Relaxed structures from a DFT study of these cases:
- a 2-atom Co cluster on α-cristobalite SiO2(101) with 4.9 Si-CH3 per nm²
- a single Co adatom on α-cristobalite SiO2(101) with 4.9 Si-CH3 per nm²
- a 3-atom Co cluster on α-cristobalite SiO2(101) with 4.9 Si-CH3 per nm²
- a 4-atom Co cluster on α-cristobalite SiO2(101) with 4.9 Si-CH3 per nm²
- a 5-atom Co cluster on α-cristobalite SiO2(101) with 4.9 Si-CH3 per nm²
- a 6-atom Co cluster on α-cristobalite SiO2(101) with 4.9 Si-CH3 per nm²

They can include metastable forms and reference structures, such as a clean host or a free molecule. Learned potentials proposed many of the starting structures, and made any amorphous part.

A slab (C8Co4H32O56Si32, net moment 8 μB), relaxed in PBEsol with the first 40 atoms held:
132
Lattice="12.8567 0 0 -2.0524 12.6918 0 0 0 27.8" pbc="T T F"
H 7.08 2.814 2
H 3.353 5.987 2
H -0.375 9.16 2
H 8.755 12.333 2
H 1.73 0.184 2.474
H 10.859 3.357 2.474
H 7.132 6.53 2.474
H 3.405 9.703 2.474
O 5.86 1.102 3.332
O 2.133 4.275 3.332
O 11.262 7.448 3.332
O 7.535 10.621 3.332
Si 6.589 2.542 3.355
Si 2.862 5.715 3.355
Si -0.866 8.888 3.355
Si 8.264 12.061 3.355
Si 2.254 0.294 3.843
O 9.266 0.518 3.774
Si 11.383 3.467 3.843
O 5.539 3.691 3.774
Si 7.656 6.64 3.843
O 1.812 6.864 3.774
Si 3.929 9.813 3.843
O 10.942 10.037 3.774
O 0 2.816 3.898
O 9.129 5.989 3.898
O 5.402 9.162 3.898
O 1.675 12.335 3.898
Si 5.232 0.017 4.345
O 2.383 1.84 4.29
Si 1.505 3.19 4.345
O 11.512 5.013 4.29
Si 10.634 6.363 4.345
O 7.785 8.186 4.29
Si 6.907 9.536 4.345
O 4.058 11.359 4.29
O 7.806 2.577 4.414
O 4.078 5.75 4.414
O 0.351 8.923 4.414
O 9.48 12.096 4.414
Si 9.106 1.719 4.855
O 10.414 2.675 4.882
Si 5.379 4.892 4.852
O 6.687 5.848 4.882
Si 1.651 8.064 4.857
O 2.961 9.017 4.883
Si 10.781 11.238 4.856
O -0.768 12.194 4.881
O 6.96 10.167 5.846
O 5.266 0.629 5.853
O 1.55 3.799 5.852
O 10.667 6.97 5.855
O 8.891 1.127 6.345
O 5.156 4.306 6.343
O 10.572 10.64 6.345
O 1.446 7.472 6.359
O 5.702 8.425 7.327
Si 6.431 9.876 7.348
Si 4.738 0.354 7.363
O 0.264 2.093 7.399
Si 1.028 3.516 7.359
O 9.419 5.261 7.43
Si 10.147 6.702 7.365
O 1.929 11.614 7.385
Si 9.541 1.259 7.826
O 3.704 1.522 7.805
O 7.286 3.746 7.828
Si 5.82 4.434 7.817
O -0.023 4.69 7.766
Si 2.119 7.638 7.825
O 9.104 7.859 7.804
Si -1.635 10.787 7.826
O 5.366 11.009 7.801
O 11.008 0.573 7.852
O 3.579 6.944 7.864
O -0.174 10.09 7.869
O 9.699 2.806 8.299
O 5.996 5.987 8.277
O 2.251 9.178 8.29
O -1.474 12.337 8.28
O 5.96 0.387 8.435
Si 12.493 0.972 8.402
O 2.234 3.577 8.44
Si 8.76 4.137 8.409
O 11.386 6.771 8.424
Si 5.084 7.332 8.353
O 7.627 9.907 8.446
Si 1.307 10.516 8.417
O 8.578 0.488 8.875
Si 3.548 2.719 8.907
O 4.86 3.686 8.877
Si -0.195 5.87 8.865
O 1.156 6.828 8.89
Si 8.949 9.06 8.901
O 10.247 10.038 8.88
Si 5.213 12.215 8.895
C 5.048 7.989 10.091
H 4.124 8.649 10.127
C 12.403 1.539 10.156
C 8.627 4.697 10.165
C 1.248 11.088 10.165
H 11.669 2.353 10.251
H 7.769 5.379 10.271
H 0.344 11.69 10.34
H 5.919 8.607 10.36
H 2.124 11.697 10.435
H 0.516 1.901 10.529
H 9.524 5.231 10.512
C 3.365 2.132 10.641
C -0.33 5.269 10.609
C 8.775 8.441 10.63
C 5.031 11.611 10.628
H 7.99 7.678 10.73
H 12.077 0.709 10.803
H 2.574 1.377 10.758
H 8.457 3.835 10.829
H 0.221 4.33 10.764
H 5.008 7.069 10.767
H 1.229 10.205 10.837
H 4.198 10.903 10.759
H 11.471 5.072 10.861
H 5.961 11.114 10.947
H 4.311 1.691 10.992
Co 1.428 6.626 10.997
H 9.728 7.999 10.959
H 3.132 2.999 11.287
H 8.542 9.273 11.314
H 4.86 12.462 11.306
H -0.078 5.998 11.496
Co 3.538 7.724 11.616
Co 2.876 5.846 12.357
Co 1.659 8.095 12.539

A slab (C8Co4H32O56Si32, net moment 8 μB), relaxed in rev-vdW-DF2 with the first 40 atoms held:
132
Lattice="12.8567 0 0 -2.0524 12.6918 0 0 0 27.8" pbc="T T F"
H 7.08 2.814 2
H 3.353 5.987 2
H -0.375 9.16 2
H 8.755 12.333 2
H 1.73 0.184 2.474
H 10.859 3.357 2.474
H 7.132 6.53 2.474
H 3.405 9.703 2.474
O 5.86 1.102 3.332
O 2.133 4.275 3.332
O 11.262 7.448 3.332
O 7.535 10.621 3.332
Si 6.589 2.542 3.355
Si 2.862 5.715 3.355
Si -0.866 8.888 3.355
Si 8.264 12.061 3.355
Si 2.254 0.294 3.843
O 9.266 0.518 3.774
Si 11.383 3.467 3.843
O 5.539 3.691 3.774
Si 7.656 6.64 3.843
O 1.812 6.864 3.774
Si 3.929 9.813 3.843
O 10.942 10.037 3.774
O 0 2.816 3.898
O 9.129 5.989 3.898
O 5.402 9.162 3.898
O 1.675 12.335 3.898
Si 5.232 0.017 4.345
O 2.383 1.84 4.29
Si 1.505 3.19 4.345
O 11.512 5.013 4.29
Si 10.634 6.363 4.345
O 7.785 8.186 4.29
Si 6.907 9.536 4.345
O 4.058 11.359 4.29
O 7.806 2.577 4.414
O 4.078 5.75 4.414
O 0.351 8.923 4.414
O 9.48 12.096 4.414
Si 9.104 1.716 4.861
O 10.416 2.674 4.892
Si 5.376 4.889 4.858
O 6.689 5.846 4.892
Si 1.649 8.061 4.867
O 2.962 9.017 4.893
Si 10.778 11.235 4.86
O -0.767 12.193 4.891
O 6.963 10.185 5.844
O 5.267 0.643 5.852
O 1.564 3.806 5.852
O 10.667 6.982 5.854
O 8.876 1.109 6.346
O 5.141 4.285 6.342
O 10.557 10.618 6.342
O 1.442 7.459 6.369
O 5.687 8.427 7.291
Si 6.414 9.884 7.34
Si 4.724 0.364 7.359
O 0.254 2.098 7.39
Si 1.019 3.526 7.354
O 9.407 5.261 7.418
Si 10.129 6.711 7.36
O 1.925 11.613 7.371
O -0.041 4.708 7.73
O 11.01 0.546 7.83
Si 9.542 1.242 7.822
O 3.678 1.529 7.797
O 7.284 3.716 7.81
Si 5.819 4.418 7.812
Si 2.115 7.624 7.841
O 9.077 7.866 7.793
O -0.174 10.06 7.848
Si -1.635 10.77 7.819
O 5.339 11.012 7.798
O 3.577 6.923 7.889
O 6.015 5.981 8.246
O -1.454 12.329 8.246
O 9.715 2.798 8.278
Si 5.099 7.325 8.335
O 2.26 9.171 8.294
O 5.943 0.402 8.442
Si 12.496 0.957 8.384
Si 8.759 4.122 8.395
O 11.364 6.784 8.431
Si 1.305 10.507 8.403
O 2.212 3.588 8.458
O 7.602 9.909 8.456
O 8.575 0.483 8.88
Si 3.533 2.722 8.915
O 4.852 3.687 8.884
Si -0.216 5.868 8.854
O 1.14 6.829 8.917
Si 8.933 9.062 8.905
O 10.237 10.041 8.883
Si 5.196 12.22 8.901
C 5.119 8.008 10.069
H 4.203 8.659 10.145
C 1.204 11.101 10.148
C 12.387 1.496 10.152
C 8.604 4.67 10.161
H 11.639 2.296 10.258
H 7.722 5.317 10.274
H 5.997 8.628 10.293
H 0.328 11.756 10.27
H 0.488 1.864 10.546
H 9.476 5.233 10.52
H 2.095 11.662 10.46
C 3.369 2.106 10.646
C -0.366 5.204 10.577
C 8.782 8.424 10.635
C 5.013 11.615 10.639
H 0.316 4.359 10.74
H 8.02 7.642 10.739
H 12.065 0.647 10.774
H 2.585 1.347 10.761
H 8.465 3.796 10.814
H 11.469 4.851 10.786
H 5.107 7.111 10.76
H 1.097 10.237 10.826
H 4.187 10.902 10.769
H 9.75 8.003 10.949
H 4.323 1.663 10.974
Co 1.555 6.713 11.039
H 5.944 11.126 10.964
H 3.144 2.955 11.313
H 8.537 9.242 11.329
H 4.833 12.466 11.313
H -0.185 5.97 11.391
Co 3.661 7.766 11.738
Co 2.978 5.838 12.4
Co 1.751 8.131 12.652

A slab (C8Co5H32O56Si32, net moment 11 μB), relaxed in r2SCAN+rVV10 with the first 40 atoms held:
133
Lattice="12.8567 0 0 -2.0524 12.6918 0 0 0 27.8" pbc="T T F"
H 7.08 2.814 2
H 3.353 5.987 2
H -0.375 9.16 2
H 8.755 12.333 2
H 1.73 0.184 2.474
H 10.859 3.357 2.474
H 7.132 6.53 2.474
H 3.405 9.703 2.474
O 5.86 1.102 3.332
O 2.133 4.275 3.332
O 11.262 7.448 3.332
O 7.535 10.621 3.332
Si 6.589 2.542 3.355
Si 2.862 5.715 3.355
Si -0.866 8.888 3.355
Si 8.264 12.061 3.355
Si 2.254 0.294 3.843
O 9.266 0.518 3.774
Si 11.383 3.467 3.843
O 5.539 3.691 3.774
Si 7.656 6.64 3.843
O 1.812 6.864 3.774
Si 3.929 9.813 3.843
O 10.942 10.037 3.774
O 0 2.816 3.898
O 9.129 5.989 3.898
O 5.402 9.162 3.898
O 1.675 12.335 3.898
Si 5.232 0.017 4.345
O 2.383 1.84 4.29
Si 1.505 3.19 4.345
O 11.512 5.013 4.29
Si 10.634 6.363 4.345
O 7.785 8.186 4.29
Si 6.907 9.536 4.345
O 4.058 11.359 4.29
O 7.806 2.577 4.414
O 4.078 5.75 4.414
O 0.351 8.923 4.414
O 9.48 12.096 4.414
Si 9.103 1.72 4.843
Si 5.376 4.893 4.838
Si 1.647 8.065 4.848
Si 10.777 11.239 4.84
O 10.407 2.674 4.863
O 6.68 5.846 4.864
O 2.954 9.014 4.866
O -0.775 12.192 4.862
O 5.267 0.641 5.838
O 1.565 3.796 5.84
O 10.661 6.982 5.837
O 6.965 10.181 5.829
O 8.892 1.13 6.325
O 5.155 4.296 6.316
O 1.445 7.477 6.347
O 10.566 10.634 6.316
Si 4.734 0.377 7.339
Si 1.034 3.551 7.34
Si 10.147 6.733 7.342
O 5.68 8.458 7.275
Si 6.422 9.896 7.319
O 0.244 2.15 7.407
O 9.427 5.295 7.426
O 1.918 11.647 7.353
O 0.02 4.759 7.702
O 11.003 0.603 7.826
Si 9.536 1.274 7.797
O 3.715 1.549 7.778
O 7.289 3.779 7.788
Si 5.821 4.446 7.776
Si 2.105 7.66 7.808
O 9.115 7.891 7.771
O -0.187 10.118 7.834
Si -1.647 10.807 7.786
O 5.372 11.033 7.768
O 3.565 6.98 7.86
O 9.686 2.824 8.246
O 5.982 6.006 8.19
O 2.225 9.204 8.242
O -1.482 12.363 8.19
Si 5.087 7.349 8.288
O 5.953 0.393 8.403
Si 12.49 0.989 8.361
O 2.24 3.595 8.415
Si 8.761 4.154 8.37
O 11.397 6.81 8.374
O 7.611 9.904 8.415
Si 1.293 10.54 8.362
O 8.568 0.509 8.835
O 4.862 3.711 8.838
Si -0.201 5.9 8.82
O 10.227 10.081 8.837
Si 3.556 2.747 8.871
O 1.144 6.87 8.894
Si 8.946 9.088 8.862
Si 5.211 12.236 8.856
C 5.109 8.012 10.019
C 12.414 1.494 10.132
C 8.612 4.695 10.126
H 4.233 8.696 10.055
C 1.208 11.14 10.096
H 7.772 5.386 10.226
H 0.375 11.839 10.202
H 11.573 2.171 10.295
H 6.016 8.562 10.272
H 2.118 11.649 10.418
H 0.463 1.997 10.471
H 11.581 4.478 10.474
C -0.447 5.19 10.496
H 9.501 5.199 10.506
C 3.385 2.136 10.594
C 8.8 8.447 10.581
C 5.031 11.613 10.578
H 2.578 1.414 10.712
H 5.011 7.094 10.676
H 8.05 7.663 10.681
H 4.205 10.91 10.698
H 12.258 0.615 10.763
H 8.407 3.836 10.769
H 0.443 4.65 10.833
H 1.043 10.295 10.773
H 4.314 1.659 10.914
Co 1.804 6.948 10.917
H 9.761 8.031 10.892
H 5.949 11.111 10.891
H -0.676 5.953 11.247
H 3.195 2.981 11.264
H 8.55 9.25 11.277
H 4.862 12.443 11.267
Co 3.851 7.896 11.804
Co 3.016 5.919 12.53
Co 1.82 8.301 12.685
Co 3.533 7.583 14.007

A slab (C8Co5H32O56Si32, net moment 11 μB), relaxed in r2SCAN+rVV10 with the first 40 atoms held:
133
Lattice="12.8567 0 0 -2.0524 12.6918 0 0 0 27.8" pbc="T T F"
H 7.08 2.814 2
H 3.353 5.987 2
H -0.375 9.16 2
H 8.755 12.333 2
H 1.73 0.184 2.474
H 10.859 3.357 2.474
H 7.132 6.53 2.474
H 3.405 9.703 2.474
O 5.86 1.102 3.332
O 2.133 4.275 3.332
O 11.262 7.448 3.332
O 7.535 10.621 3.332
Si 6.589 2.542 3.355
Si 2.862 5.715 3.355
Si -0.866 8.888 3.355
Si 8.264 12.061 3.355
Si 2.254 0.294 3.843
O 9.266 0.518 3.774
Si 11.383 3.467 3.843
O 5.539 3.691 3.774
Si 7.656 6.64 3.843
O 1.812 6.864 3.774
Si 3.929 9.813 3.843
O 10.942 10.037 3.774
O 0 2.816 3.898
O 9.129 5.989 3.898
O 5.402 9.162 3.898
O 1.675 12.335 3.898
Si 5.232 0.017 4.345
O 2.383 1.84 4.29
Si 1.505 3.19 4.345
O 11.512 5.013 4.29
Si 10.634 6.363 4.345
O 7.785 8.186 4.29
Si 6.907 9.536 4.345
O 4.058 11.359 4.29
O 7.806 2.577 4.414
O 4.078 5.75 4.414
O 0.351 8.923 4.414
O 9.48 12.096 4.414
Si 9.102 1.719 4.842
Si 5.374 4.892 4.841
Si 1.649 8.066 4.842
Si 10.779 11.241 4.84
O 10.407 2.672 4.866
O 6.68 5.845 4.865
O 2.954 9.019 4.865
O -0.773 12.193 4.866
O 5.277 0.633 5.841
O 1.549 3.804 5.842
O 10.68 6.984 5.842
O 6.952 10.15 5.844
O 8.893 1.106 6.316
O 5.148 4.291 6.318
O 1.445 7.466 6.324
O 10.573 10.644 6.322
Si 4.764 0.354 7.345
Si 1.043 3.525 7.348
O 9.426 5.248 7.339
Si 10.163 6.679 7.34
Si 6.423 9.861 7.34
O 0.307 2.091 7.383
O 5.69 8.425 7.355
O 1.973 11.612 7.372
O 11.031 0.581 7.788
Si 9.56 1.247 7.779
O 3.722 1.504 7.785
O 7.294 3.744 7.752
Si 5.83 4.423 7.774
O -0.003 4.676 7.784
O 3.567 6.926 7.819
Si 2.105 7.608 7.791
O 9.115 7.824 7.8
O -0.153 10.108 7.805
Si -1.616 10.787 7.784
O 5.387 11.01 7.791
O 9.706 2.798 8.213
O 5.985 5.972 8.218
O 2.256 9.157 8.233
O -1.474 12.329 8.247
Si 8.773 4.124 8.312
Si 5.06 7.303 8.343
O 5.991 0.393 8.402
Si 12.507 0.97 8.352
O 2.268 3.575 8.404
O 11.375 6.721 8.414
O 7.646 9.89 8.409
Si 1.333 10.489 8.35
O 8.612 0.479 8.832
O 4.885 3.665 8.839
O 1.136 6.854 8.838
Si 8.97 9.06 8.835
O 10.273 10.016 8.825
Si 3.571 2.713 8.862
Si -0.161 5.881 8.859
Si 5.241 12.226 8.862
C 12.377 1.539 10.102
C 8.645 4.701 10.053
C 4.994 7.877 10.095
C 1.232 11.058 10.102
H 11.583 2.285 10.193
H 7.81 5.398 10.156
H 4.209 8.628 10.209
H 0.398 11.752 10.218
H 9.551 5.202 10.406
H 5.932 8.323 10.429
H 2.137 11.57 10.432
H 0.443 1.985 10.476
C 3.382 2.094 10.585
C -0.33 5.273 10.591
C 8.844 8.477 10.596
C 5.059 11.618 10.589
H 2.577 1.365 10.672
H 8.454 3.856 10.722
H 11.701 4.569 10.715
H 8.084 7.684 10.696
H 4.234 10.915 10.701
H 12.116 0.7 10.752
H 4.764 7.041 10.76
H 9.85 8.095 10.843
H 1.058 10.21 10.768
H 4.307 1.612 10.906
H 0.589 4.779 10.914
H 5.975 11.11 10.898
H 3.179 2.916 11.275
H -0.505 6.134 11.252
H 8.597 9.313 11.254
H 4.895 12.451 11.276
Co 9.033 6.959 12.466
Co 10.857 5.587 13.1
Co 8.724 4.868 13.394
Co 6.975 6.341 13.354
Co 10.42 3.328 13.473

A slab (C8Co5H32O56Si32, net moment 11 μB), relaxed in r2SCAN+rVV10 with the first 40 atoms held:
133
Lattice="12.8567 0 0 -2.0524 12.6918 0 0 0 27.8" pbc="T T F"
H 7.08 2.814 2
H 3.353 5.987 2
H -0.375 9.16 2
H 8.755 12.333 2
H 1.73 0.184 2.474
H 10.859 3.357 2.474
H 7.132 6.53 2.474
H 3.405 9.703 2.474
O 5.86 1.102 3.332
O 2.133 4.275 3.332
O 11.262 7.448 3.332
O 7.535 10.621 3.332
Si 6.589 2.542 3.355
Si 2.862 5.715 3.355
Si -0.866 8.888 3.355
Si 8.264 12.061 3.355
Si 2.254 0.294 3.843
O 9.266 0.518 3.774
Si 11.383 3.467 3.843
O 5.539 3.691 3.774
Si 7.656 6.64 3.843
O 1.812 6.864 3.774
Si 3.929 9.813 3.843
O 10.942 10.037 3.774
O 0 2.816 3.898
O 9.129 5.989 3.898
O 5.402 9.162 3.898
O 1.675 12.335 3.898
Si 5.232 0.017 4.345
O 2.383 1.84 4.29
Si 1.505 3.19 4.345
O 11.512 5.013 4.29
Si 10.634 6.363 4.345
O 7.785 8.186 4.29
Si 6.907 9.536 4.345
O 4.058 11.359 4.29
O 7.806 2.577 4.414
O 4.078 5.75 4.414
O 0.351 8.923 4.414
O 9.48 12.096 4.414
Si 9.103 1.72 4.844
Si 5.376 4.892 4.84
Si 1.647 8.064 4.849
Si 10.777 11.239 4.842
O 10.408 2.674 4.866
O 6.681 5.846 4.867
O 2.954 9.014 4.868
O -0.774 12.192 4.865
O 5.268 0.64 5.839
O 1.566 3.799 5.84
O 10.662 6.984 5.837
O 6.966 10.186 5.828
O 8.891 1.127 6.326
O 5.155 4.296 6.319
O 1.444 7.474 6.347
O 10.564 10.633 6.318
Si 4.734 0.374 7.34
Si 1.033 3.545 7.339
Si 10.147 6.728 7.343
O 5.688 8.45 7.265
Si 6.423 9.893 7.317
O 0.249 2.14 7.396
O 9.431 5.287 7.42
O 1.921 11.641 7.353
O 0.012 4.747 7.706
O 11.005 0.597 7.824
Si 9.538 1.269 7.799
O 3.712 1.544 7.779
O 7.29 3.774 7.79
Si 5.822 4.442 7.78
Si 2.107 7.653 7.808
O 9.112 7.884 7.776
O -0.186 10.112 7.832
Si -1.645 10.801 7.788
O 5.368 11.024 7.772
O 3.569 6.976 7.855
O 9.688 2.818 8.249
O 5.985 6.003 8.197
O 2.227 9.197 8.245
O -1.479 12.358 8.196
Si 5.091 7.348 8.285
O 5.954 0.391 8.404
Si 12.492 0.985 8.358
O 2.237 3.592 8.416
Si 8.763 4.15 8.369
O 11.399 6.807 8.374
O 7.613 9.903 8.414
Si 1.294 10.534 8.363
O 8.571 0.501 8.835
O 4.862 3.706 8.839
Si -0.201 5.894 8.821
O 10.23 10.072 8.84
Si 3.554 2.742 8.872
O 1.148 6.859 8.892
Si 8.945 9.082 8.865
Si 5.21 12.231 8.859
C 5.11 8.027 10.01
H 4.235 8.711 10.038
C 12.416 1.504 10.126
C 8.618 4.699 10.124
C 1.21 11.132 10.099
H 7.774 5.385 10.226
H 0.369 11.82 10.211
H 11.575 2.182 10.282
H 6.016 8.578 10.26
H 2.115 11.652 10.416
H 0.465 2.012 10.458
H 11.579 4.489 10.494
C -0.444 5.195 10.503
H 9.506 5.211 10.494
C 3.382 2.13 10.595
C 8.794 8.446 10.584
C 5.029 11.614 10.583
H 2.579 1.403 10.71
H 5.009 7.109 10.672
H 8.039 7.666 10.686
H 4.202 10.914 10.709
H 12.263 0.631 10.764
H 8.424 3.842 10.773
H 0.444 4.652 10.839
H 1.061 10.284 10.775
H 4.312 1.658 10.916
Co 1.812 6.917 10.915
H 9.752 8.026 10.898
H 5.947 11.113 10.898
H -0.662 5.967 11.249
H 3.186 2.973 11.266
H 8.547 9.252 11.278
H 4.862 12.449 11.267
Co 3.86 7.895 11.793
Co 3.05 5.892 12.496
Co 1.826 8.253 12.695
Co 3.567 7.539 13.992

A slab (C8Co5H32O56Si32, net moment 11 μB), relaxed in r2SCAN+rVV10 with the first 40 atoms held:
133
Lattice="12.8567 0 0 -2.0524 12.6918 0 0 0 27.8" pbc="T T F"
H 7.08 2.814 2
H 3.353 5.987 2
H -0.375 9.16 2
H 8.755 12.333 2
H 1.73 0.184 2.474
H 10.859 3.357 2.474
H 7.132 6.53 2.474
H 3.405 9.703 2.474
O 5.86 1.102 3.332
O 2.133 4.275 3.332
O 11.262 7.448 3.332
O 7.535 10.621 3.332
Si 6.589 2.542 3.355
Si 2.862 5.715 3.355
Si -0.866 8.888 3.355
Si 8.264 12.061 3.355
Si 2.254 0.294 3.843
O 9.266 0.518 3.774
Si 11.383 3.467 3.843
O 5.539 3.691 3.774
Si 7.656 6.64 3.843
O 1.812 6.864 3.774
Si 3.929 9.813 3.843
O 10.942 10.037 3.774
O 0 2.816 3.898
O 9.129 5.989 3.898
O 5.402 9.162 3.898
O 1.675 12.335 3.898
Si 5.232 0.017 4.345
O 2.383 1.84 4.29
Si 1.505 3.19 4.345
O 11.512 5.013 4.29
Si 10.634 6.363 4.345
O 7.785 8.186 4.29
Si 6.907 9.536 4.345
O 4.058 11.359 4.29
O 7.806 2.577 4.414
O 4.078 5.75 4.414
O 0.351 8.923 4.414
O 9.48 12.096 4.414
Si 9.102 1.72 4.843
Si 5.376 4.892 4.84
Si 1.649 8.066 4.847
Si 10.777 11.24 4.84
O 10.409 2.672 4.865
O 6.68 5.845 4.865
O 2.954 9.017 4.866
O -0.774 12.192 4.865
O 5.272 0.673 5.828
O 1.571 3.786 5.843
O 10.67 6.98 5.842
O 6.946 10.141 5.845
O 8.885 1.125 6.323
O 5.154 4.286 6.314
O 1.449 7.491 6.349
O 10.561 10.637 6.316
Si 4.726 0.377 7.317
Si 1.016 3.545 7.334
Si 10.109 6.718 7.332
Si 6.4 9.886 7.342
O 1.925 11.635 7.253
O 0.204 2.156 7.4
O 9.35 5.295 7.35
O 5.619 8.472 7.373
O 0.024 4.775 7.675
O 5.381 11.07 7.744
O 10.977 0.596 7.844
Si 9.517 1.285 7.799
O 3.682 1.518 7.794
O 7.26 3.763 7.827
Si 5.801 4.449 7.783
Si 2.084 7.68 7.82
O 9.101 7.898 7.76
O -0.194 10.141 7.834
Si -1.664 10.814 7.789
O 3.521 6.97 7.926
O 9.685 2.841 8.218
O 5.949 6.005 8.195
O 2.224 9.233 8.241
O -1.498 12.374 8.19
Si 8.747 4.164 8.348
Si 1.297 10.567 8.301
O 5.919 0.379 8.408
Si 12.464 0.993 8.366
O 2.209 3.572 8.424
O 11.318 6.722 8.415
Si 5.045 7.342 8.389
O 7.602 9.91 8.425
O 8.53 0.553 8.843
O 4.829 3.703 8.83
Si -0.218 5.886 8.818
O 10.215 10.081 8.834
Si 3.533 2.733 8.872
O 1.056 6.946 8.88
Si 8.934 9.084 8.865
Si 5.198 12.244 8.853
H 0.741 12.378 9.742
C 1.216 11.413 9.951
C 12.403 1.498 10.139
C 8.68 4.741 10.097
C 5.073 7.883 10.148
H 7.85 5.44 10.221
H 11.516 2.106 10.328
H 0.417 2.077 10.446
H 9.591 5.252 10.414
H 4.17 8.45 10.394
H 5.938 8.504 10.382
H 2.184 11.666 10.412
C -0.302 5.141 10.499
C 3.376 2.182 10.621
H 11.724 4.436 10.574
C 8.804 8.443 10.582
H 4.274 10.795 10.639
C 5.024 11.586 10.561
H 0.621 4.595 10.708
H 8.028 7.688 10.699
H 0.408 11.036 10.697
H 12.342 0.613 10.777
H 2.511 1.55 10.819
H 8.509 3.898 10.77
H 5.087 7.014 10.81
H 4.27 1.635 10.927
Co 0.916 7.631 10.882
H 9.763 8.002 10.871
H 5.975 11.165 10.893
H 3.297 3.064 11.261
H -0.444 5.889 11.298
H 8.598 9.258 11.28
H 4.753 12.378 11.262
Co 1.39 9.884 11.431
Co -0.413 8.819 12.306
Co 2.157 8.172 12.669
Co 1.067 9.893 13.69

A slab (C8Co5H32O56Si32, net moment 9 μB), relaxed in r2SCAN+rVV10 with the first 40 atoms held:
133
Lattice="12.8567 0 0 -2.0524 12.6918 0 0 0 27.8" pbc="T T F"
H 7.08 2.814 2
H 3.353 5.987 2
H -0.375 9.16 2
H 8.755 12.333 2
H 1.73 0.184 2.474
H 10.859 3.357 2.474
H 7.132 6.53 2.474
H 3.405 9.703 2.474
O 5.86 1.102 3.332
O 2.133 4.275 3.332
O 11.262 7.448 3.332
O 7.535 10.621 3.332
Si 6.589 2.542 3.355
Si 2.862 5.715 3.355
Si -0.866 8.888 3.355
Si 8.264 12.061 3.355
Si 2.254 0.294 3.843
O 9.266 0.518 3.774
Si 11.383 3.467 3.843
O 5.539 3.691 3.774
Si 7.656 6.64 3.843
O 1.812 6.864 3.774
Si 3.929 9.813 3.843
O 10.942 10.037 3.774
O 0 2.816 3.898
O 9.129 5.989 3.898
O 5.402 9.162 3.898
O 1.675 12.335 3.898
Si 5.232 0.017 4.345
O 2.383 1.84 4.29
Si 1.505 3.19 4.345
O 11.512 5.013 4.29
Si 10.634 6.363 4.345
O 7.785 8.186 4.29
Si 6.907 9.536 4.345
O 4.058 11.359 4.29
O 7.806 2.577 4.414
O 4.078 5.75 4.414
O 0.351 8.923 4.414
O 9.48 12.096 4.414
Si 9.107 1.723 4.838
Si 5.374 4.894 4.843
Si 1.648 8.066 4.845
Si 10.776 11.236 4.835
O 10.406 2.678 4.863
O 6.68 5.846 4.863
O 2.955 9.019 4.864
O -0.772 12.181 4.862
O 5.268 0.657 5.831
O 1.546 3.796 5.837
O 10.688 6.987 5.839
O 6.961 10.15 5.84
O 8.942 1.128 6.333
O 5.157 4.317 6.33
O 1.437 7.497 6.337
O 10.56 10.6 6.307
Si 4.736 0.473 7.343
Si 0.975 3.623 7.338
O 9.26 5.504 7.449
Si 10.154 6.842 7.353
Si 6.428 9.999 7.35
O 1.931 11.741 7.435
O 0.134 2.263 7.467
O 5.625 8.612 7.495
O 0.018 4.888 7.644
O 3.726 1.662 7.738
O 9.25 8.136 7.712
Si -1.602 10.935 7.719
O 5.466 11.249 7.686
Si 9.572 1.421 7.786
Si 5.783 4.532 7.803
Si 2.073 7.695 7.809
O -0.178 10.193 7.845
O 7.243 3.848 7.867
O 3.539 7.021 7.858
O 10.991 0.701 8.049
O -1.456 12.5 7.971
O 9.688 2.995 8.104
O 5.963 6.099 8.175
O 2.243 9.258 8.197
O 5.978 0.542 8.387
O 2.201 3.683 8.398
Si 8.726 4.281 8.367
O 11.346 6.823 8.445
Si 5.022 7.406 8.399
O 7.653 10.064 8.414
Si 1.315 10.579 8.379
Si 12.57 1.104 8.575
Si 3.509 2.835 8.85
Si -0.175 5.971 8.832
Si 5.231 12.381 8.825
O 8.582 0.705 8.895
O 4.799 3.828 8.869
O 1.093 6.991 8.882
Si 8.981 9.247 8.853
O 10.254 10.323 8.906
C 1.242 11.094 10.146
C 8.691 4.73 10.154
C 4.952 7.854 10.188
Co 10.396 0.522 10.284
H 7.898 5.459 10.335
H 0.432 11.82 10.288
H 11.816 4.312 10.42
H 4.102 8.514 10.376
H 4.268 10.82 10.427
C 3.289 2.162 10.546
C -0.34 5.15 10.473
H 9.633 5.16 10.498
H 5.852 8.364 10.534
C 8.838 8.54 10.542
H 2.168 11.556 10.49
C 5.014 11.614 10.48
Co 10.378 11.633 10.509
H 2.402 1.517 10.604
H 8.056 7.78 10.586
Co -0.161 1.173 10.796
H 8.478 3.85 10.764
H 0.631 4.745 10.769
H 4.813 6.955 10.793
H 9.78 8.069 10.832
H 1.028 10.233 10.786
H 5.954 11.173 10.82
H 4.158 1.574 10.852
H 4.691 12.341 11.227
H 3.16 2.972 11.267
H -0.672 5.835 11.255
H 8.608 9.317 11.276
H 9.002 1.699 11.683
C 9.471 0.804 12.118
Co 11.314 0.011 12.243
Co -1.363 12.411 12.428
H 8.678 0.132 12.455
H 9.972 1.213 13.038
